Relaxed surfaces of Ag2SiS3 (Cmc21)

Miller indices refer to the conventional cell with roughly a = 11.6 Å, b = 6.9 Å, c = 6.3 Å. A slab's termination, or an adsorbate's site, needn't be the most stable one. Unless it was free, the lattice is the bulk crystal's, which may come from another functional.

A (111) slab (12 Ag, 18 S and 6 Si atoms), relaxed in r2SCAN+rVV10 with the first 12 atoms held:
36
Lattice="6.6894 0 0 2.9607 8.6596 0 0 0 26.4497" pbc="T T F"
S 8.07 6.698 11.526
Ag 4.645 3.737 11.648
Ag 5.773 7.874 11.848
S 6.019 1.895 12.601
Ag 1.854 2.535 12.899
S 4.451 5.894 12.945
Si 2.433 6.169 13.364
S 3.006 0.598 13.952
Si 5.025 1.028 14.209
S 8.128 4.597 14.296
S 9.037 7.872 14.812
Ag 5.604 4.92 14.923
S 1.376 2.162 7.079
S 2.286 5.706 8.12
Ag 6.061 2.924 8.155
Ag 7.696 7.686 8.151
S 4.261 1.293 8.506
Si 2.209 1.696 8.866
Ag 4.47 6.645 9.037
S 5.956 4.812 9.682
Si 8.028 5.111 9.874
S 1.338 0.185 10.077
Ag 5.491 0.555 10.535
S 2.343 3.317 10.524
S 5.04 2.498 15.914
Ag 4.643 8.296 15.92
Ag 2.894 4.082 16.286
S 5.968 6.479 16.99
S 1.457 1.914 17.062
Ag 8.656 7.122 17.175
Si 6.172 1.999 17.737
Si 4.851 5.123 18.042
Ag 3.215 0.878 18.266
S 2.887 5.228 18.551
S 5.479 0.361 18.835
S 5.956 3.689 19.091

A (101) slab (16 Ag, 24 S and 8 Si atoms), relaxed in r2SCAN+rVV10 with the first 20 atoms held:
48
Lattice="7.0629 0 0 0 12.9659 0 0 0 24.8241" pbc="T T F"
S 1.485 5.745 10.442
S 2.047 12.228 10.442
S 4.448 3.997 10.943
S 6.147 10.48 10.943
Ag 6.155 5.953 11.09
Ag 4.44 12.436 11.09
Si 2.455 4.426 11.724
Si 1.076 10.909 11.724
S 1.485 2.637 12.151
S 2.047 9.12 12.151
Ag 6.155 3.073 12.673
Ag 4.44 9.556 12.673
S 5.016 0.767 13.179
S 5.578 7.25 13.179
S 2.615 5.501 13.679
S 0.916 11.984 13.679
Ag 2.623 0.974 13.827
Ag 0.908 7.457 13.827
Si 4.608 5.93 14.461
Si 5.987 12.413 14.461
S 5.748 3.868 7.426
S 4.846 10.351 7.426
S 2.715 2.446 8.06
S 0.816 8.929 8.06
Ag 5.382 6.047 8.198
Ag 5.212 12.529 8.198
Ag 0.861 4.146 8.599
Ag 2.67 10.628 8.599
Si 4.559 2.901 8.889
Si 6.035 9.383 8.889
S 5.726 1.304 9.677
S 4.868 7.787 9.677
Ag 1.176 1.563 9.792
Ag 2.356 8.046 9.792
S 5.748 4.222 14.898
S 4.846 10.705 14.898
Ag 0.983 5.015 15.631
Ag 2.548 11.498 15.631
Ag 4.51 2.252 15.814
Ag 6.084 8.735 15.814
S 2.042 2.462 15.998
S 1.49 8.945 15.998
S 6.272 0.385 16.441
S 4.323 6.868 16.441
Si 1.318 0.688 16.726
Si 2.213 7.171 16.726
S 1.243 5.9 17.939
S 2.288 12.383 17.939

A (010) slab (12 Ag, 18 S and 6 Si atoms), relaxed in r2SCAN+rVV10:
36
Lattice="6.2455 0 0 0 11.3625 0 0 0 23.178" pbc="T T F"
S 1.799 0 7.02
S 2.706 3.955 7.558
S 2.706 7.408 7.558
Si 0.043 0 8.047
Ag 0.39 3.619 8.143
Ag 0.39 7.744 8.143
S 5.168 1.696 8.409
S 5.168 9.667 8.409
Si 3.028 5.681 8.652
Ag 2.568 1.635 8.82
Ag 2.568 9.727 8.82
S 5.309 5.681 8.898
Ag 0.095 1.678 10.655
S 2.146 5.681 10.696
Ag 0.095 9.684 10.655
Si 6.161 5.681 10.891
S 2.542 1.781 11.319
S 2.542 9.582 11.319
S 5.665 3.9 11.859
S 5.665 7.462 11.859
Si 3.038 0 12.287
S 5.269 0 12.482
Ag 3.218 4.003 12.523
Ag 3.218 7.359 12.523
S 2.187 0 14.28
Ag 5.691 4.046 14.358
Ag 5.691 7.317 14.358
Si 6.151 0 14.526
S 2.045 3.985 14.769
S 2.045 7.377 14.769
Ag 3.513 2.062 15.035
Ag 3.513 9.3 15.035
Si 3.165 5.681 15.131
S 5.828 1.727 15.62
S 5.828 9.636 15.62
S 4.922 5.681 16.158
